Relaxed structures: FrNa2Cu3P2

One point defect at a time was put into FrNa2Cu3P2: P vacancy; P-on-Cu antisite. The perfect cell has 32 atoms. Its lattice was held, and the atoms relaxed.

FrNa2Cu3P2 (R-3m), relaxed in r2SCAN:
{"group": "R-3m", "cell": {"a": 5.209, "c": 24.152}, "sites": [["Cu", "9d", 0, 0.5, 0.5], ["Fr", "3a", 0, 0, 0], ["Na", "6c", 0, 0, 0.4333], ["P", "6c", 0, 0, 0.236]]}

FrNa2Cu3P2 (R-3m), relaxed in PBEsol:
{"group": "R-3m", "cell": {"a": 5.211, "c": 23.128}, "sites": [["Cu", "9d", 0, 0.5, 0.5], ["Fr", "3a", 0, 0, 0], ["Na", "6c", 0, 0, 0.4307], ["P", "6c", 0, 0, 0.2386]]}

FrNa2Cu3P2 (R-3m), relaxed in r2SCAN+D3(BJ)-ATM:
{"group": "R-3m", "cell": {"a": 5.18, "c": 23.735}, "sites": [["Cu", "9d", 0, 0.5, 0.5], ["Fr", "3a", 0, 0, 0], ["Na", "6c", 0, 0, 0.4319], ["P", "6c", 0, 0, 0.2373]]}

A neutral P vacancy in FrNa2Cu3P2 (R-3m), 32-atom cell, relaxed in r2SCAN:
{"group": "R3m", "cell": {"a": 10.418, "c": 24.152}, "sites": [["Cu", "9b", 0.0836, 0.1672, 0.1673], ["Cu", "9b", 0.1541, 0.0771, 0.8379], ["Cu", "18c", 0.0017, 0.253, 0.4982], ["Fr", "3a", 0, 0, 0.0003], ["Fr", "9b", 0.167, 0.3341, 0.3321], ["Na", "3a", 0, 0, 0.4319], ["Na", "3a", 0, 0, 0.5629], ["Na", "9b", 0.0013, 0.5007, 0.5674], ["Na", "9b", 0.1669, 0.3339, 0.7695], ["P", "3a", 0, 0, 0.2368], ["P", "9b", 0.0019, 0.5009, 0.7632], ["P", "9b", 0.0034, 0.5017, 0.235]]}

A neutral P vacancy in FrNa2Cu3P2 (R-3m), 32-atom cell, relaxed in PBEsol:
{"group": "R3m", "cell": {"a": 10.421, "c": 23.128}, "sites": [["Cu", "9b", 0.0835, 0.167, 0.1674], ["Cu", "9b", 0.1541, 0.077, 0.8369], ["Cu", "18c", 0.0014, 0.2529, 0.4984], ["Fr", "3a", 0, 0, 0.0009], ["Fr", "9b", 0.1673, 0.3346, 0.3327], ["Na", "3a", 0, 0, 0.4293], ["Na", "3a", 0, 0, 0.5652], ["Na", "9b", 0.0006, 0.5003, 0.57], ["Na", "9b", 0.167, 0.3339, 0.7663], ["P", "3a", 0, 0, 0.2395], ["P", "9b", 0.0013, 0.5006, 0.2372], ["P", "9b", 0.0016, 0.5008, 0.7606]]}

A neutral P vacancy in FrNa2Cu3P2 (R-3m), 32-atom cell, relaxed in r2SCAN+D3(BJ)-ATM:
{"group": "R3m", "cell": {"a": 10.36, "c": 23.735}, "sites": [["Cu", "9b", 0.0835, 0.1671, 0.1674], ["Cu", "9b", 0.1546, 0.0773, 0.8372], ["Cu", "18c", 0.0016, 0.2529, 0.4983], ["Fr", "3a", 0, 0, 0.0004], ["Fr", "9b", 0.1676, 0.3351, 0.3325], ["Na", "3a", 0, 0, 0.4306], ["Na", "3a", 0, 0, 0.564], ["Na", "9b", 0.001, 0.5005, 0.5687], ["Na", "9b", 0.1668, 0.3335, 0.7681], ["P", "3a", 0, 0, 0.2382], ["P", "9b", 0.0018, 0.5009, 0.7619], ["P", "9b", 0.003, 0.5015, 0.2362]]}

A neutral P-on-Cu antisite in FrNa2Cu3P2 (R-3m), 32-atom cell, relaxed in r2SCAN:
{"group": "C2/m", "cell": {"a": 17.188, "b": 10.418, "c": 10.05, "beta": 122.75}, "sites": [["Cu", "2b", 0, 0.5, 0], ["Cu", "4f", 0.25, 0.25, 0.5], ["Cu", "8j", 0.1186, 0.123, 0.2466], ["Cu", "8j", 0.1232, 0.3741, 0.2493], ["Fr", "4h", 0, 0.2579, 0.5], ["Fr", "4i", 0.2469, 0, 0.9988], ["Na", "4i", 0.1841, 0, 0.5802], ["Na", "4i", 0.1857, 0.5, 0.5651], ["Na", "8j", 0.0654, 0.2442, 0.9305], ["P", "2a", 0, 0, 0], ["P", "4i", 0.0128, 0.5, 0.2343], ["P", "4i", 0.0175, 0, 0.2751], ["P", "8j", 0.2314, 0.2454, 0.2608]]}

A neutral P-on-Cu antisite in FrNa2Cu3P2 (R-3m), 32-atom cell, relaxed in PBEsol:
{"group": "C2/m", "cell": {"a": 16.551, "b": 10.421, "c": 9.779, "beta": 120.71}, "sites": [["Cu", "2b", 0, 0.5, 0], ["Cu", "4f", 0.25, 0.25, 0.5], ["Cu", "8j", 0.1173, 0.1233, 0.2438], ["Cu", "8j", 0.1234, 0.3743, 0.2498], ["Fr", "4h", 0, 0.257, 0.5], ["Fr", "4i", 0.2458, 0, 0.9993], ["Na", "4i", 0.1797, 0, 0.5811], ["Na", "4i", 0.1838, 0.5, 0.5685], ["Na", "8j", 0.0692, 0.2474, 0.9282], ["P", "2a", 0, 0, 0], ["P", "4i", 0.01, 0.5, 0.237], ["P", "4i", 0.0126, 0, 0.2732], ["P", "8j", 0.2338, 0.2454, 0.2582]]}

A neutral P-on-Cu antisite in FrNa2Cu3P2 (R-3m), 32-atom cell, relaxed in r2SCAN+D3(BJ)-ATM:
{"group": "C2/m", "cell": {"a": 16.916, "b": 10.36, "c": 9.918, "beta": 122.2}, "sites": [["Cu", "2b", 0, 0.5, 0], ["Cu", "4f", 0.25, 0.25, 0.5], ["Cu", "8j", 0.118, 0.1232, 0.245], ["Cu", "8j", 0.1234, 0.3742, 0.2495], ["Fr", "4h", 0, 0.2582, 0.5], ["Fr", "4i", 0.2465, 0, 0.9991], ["Na", "4i", 0.1819, 0, 0.5809], ["Na", "4i", 0.1848, 0.5, 0.5665], ["Na", "8j", 0.0671, 0.2454, 0.9293], ["P", "2a", 0, 0, 0], ["P", "4i", 0.0114, 0.5, 0.2354], ["P", "4i", 0.0152, 0, 0.2744], ["P", "8j", 0.2328, 0.2456, 0.2597]]}
